Relaxed point defects in C3H10PO3N (P21)

Each is one defect in a periodic cell, named by the atoms that it adds and removes. Nearby atoms may have rearranged, and its site needn't be the most stable one. Unless it was free, the lattice is the bulk crystal's, which may come from another functional.

Si in place of one P atom (C24H80N8O24P7Si, charge -1), relaxed in r2SCAN+rVV10:
144
Lattice="9.3257 -6.2104 0.0572 -9.3257 -6.2104 -0.0572 -6.4692 0 -10.202" pbc="T T T"
H -11.599 -8.376 -10.004
H -7.447 -8.837 -9.86
H -2.378 -8.347 -9.89
H -9.074 -5.735 -9.859
H -7.307 -2.691 -9.823
H 0.195 -5.753 -9.731
C -14.995 -6.21 -9.649
C -5.703 -6.215 -9.567
H -5.23 -1 -9.573
H -5.241 -7.206 -9.536
C -10.064 -5.389 -9.543
C -0.803 -5.398 -9.449
H -9.634 -3.282 -9.356
H -9.711 -9.495 -9.347
H -6.761 -6.356 -9.322
H 2.592 -6.321 -9.301
H -10.543 -6.201 -8.987
H -1.311 -6.198 -8.9
H -13.245 -5.201 -8.859
H -3.962 -5.192 -8.786
H -5.409 -10.481 -8.687
H -5.45 -4.253 -8.706
C -9.963 -4.11 -8.718
C -4.993 -11.491 -8.59
C -5.039 -5.263 -8.576
C -0.72 -4.104 -8.645
H -10.949 -3.818 -8.332
H -1.714 -3.818 -8.275
H -8.012 -4.542 -7.917
H 1.228 -4.492 -7.824
O -7.866 -7.985 -7.64
O 1.598 -8.035 -7.602
O -3.059 -7.411 -7.551
C -8.991 -4.202 -7.551
O -12.349 -7.221 -7.542
C 0.24 -4.163 -7.468
H -6.731 -1.983 -7.489
H -6.453 -8.285 -7.411
O -5.451 -8.516 -7.257
O -5.257 -2.184 -7.269
H -2.211 -7.751 -7.191
H -11.482 -7.64 -7.174
C -5.192 -11.938 -7.139
C -5.253 -5.719 -7.131
H -9.627 -6.141 -6.955
H -6.329 -5.836 -6.951
H -0.4 -6.098 -6.851
H 3.067 -5.895 -6.889
P -8.806 -8.735 -6.717
Si -4.439 -7.363 -6.667
P -4.376 -1.089 -6.701
H -5.1 -9.927 -6.56
P 0.616 -8.804 -6.644
O -10.166 -8.007 -6.644
O -0.672 -8.015 -6.632
N -9.435 -5.21 -6.546
N -0.198 -5.166 -6.452
H -5.053 -3.701 -6.532
N -4.777 -10.868 -6.189
N -4.809 -4.651 -6.174
H -3.755 -10.813 -5.999
H -10.294 -4.886 -6.041
H -3.792 -4.645 -5.969
H -1.044 -4.827 -5.934
H -8.677 -5.38 -5.821
H 0.568 -5.333 -5.747
H -5.2 -11.026 -5.251
O -8.291 -9.077 -5.341
O 1.205 -9.146 -5.313
H -5.245 -4.794 -5.243
O -4.17 -1.149 -5.206
O -4.212 -7.499 -5.088
O -2.284 -10.515 -5.038
H -1.314 -7.902 -5.017
O -2.331 -4.24 -4.976
H -1.271 -1.701 -4.984
O -7.523 -5.955 -4.867
O 1.791 -6.01 -4.854
H -7.077 -8.455 -4.429
H 2.31 -8.504 -4.369
H -2.845 -7.751 -4.361
H -5.416 -7.948 -4.271
H 3.906 -7.951 -4.17
H -2.719 -1.524 -4.221
N -1.792 -7.768 -4.099
N -1.697 -1.551 -4.029
N -6.304 -8.279 -3.724
H -10.741 -6.817 -3.732
H -1.534 -6.828 -3.735
P -2.039 -10.435 -3.553
N 3.064 -8.299 -3.647
P -6.961 -5.662 -3.517
P 2.346 -5.692 -3.503
O -5.658 -4.886 -3.483
O 3.651 -4.923 -3.487
P -2.04 -4.198 -3.499
H -6.103 -9.2 -3.31
H -0.247 -8.922 -3.316
H -6.038 -3.008 -3.287
H -0.184 -2.757 -3.295
H -4.236 -10.821 -3.099
C -1.324 -8.807 -3.134
C -1.248 -2.607 -3.077
O -1.082 -11.478 -3.009
O -1.114 -5.283 -2.989
H -4.218 -4.565 -3.017
H 0.366 -5.058 -2.756
H -8.937 -5.024 -2.78
O -3.371 -10.465 -2.722
C -6.732 -7.289 -2.701
O -3.365 -4.166 -2.651
C 2.586 -7.301 -2.649
O -7.947 -4.874 -2.574
O 1.36 -4.896 -2.573
H -7.726 -7.593 -2.341
H 1.59 -7.634 -2.322
H -4.774 -6.963 -1.892
H 4.513 -6.931 -1.782
C -1.55 -8.354 -1.688
H -1.16 -7.334 -1.593
C -1.431 -2.155 -1.628
H -2.629 -8.298 -1.494
C -5.77 -7.237 -1.522
H -1.004 -1.148 -1.533
C 3.511 -7.227 -1.443
H -2.502 -2.063 -1.406
H -5.233 -9.342 -1.278
H -5.225 -3.105 -1.23
H 0.196 -9.362 -0.881
H -6.09 -6.417 -0.87
H 0.301 -3.22 -0.872
H 3.154 -6.413 -0.804
H -1.3 -10.265 -0.669
C -0.872 -9.258 -0.662
C -5.706 -8.53 -0.716
H -1.212 -4.09 -0.65
C 3.577 -8.52 -0.634
C -0.76 -3.094 -0.632
H -8.436 -5.802 -0.456
H 2.571 -8.882 -0.39
H 0.841 -5.824 -0.383
H 2.62 -2.652 -0.358
H -4.181 -5.209 -0.244
H 5.111 -5.228 -0.172
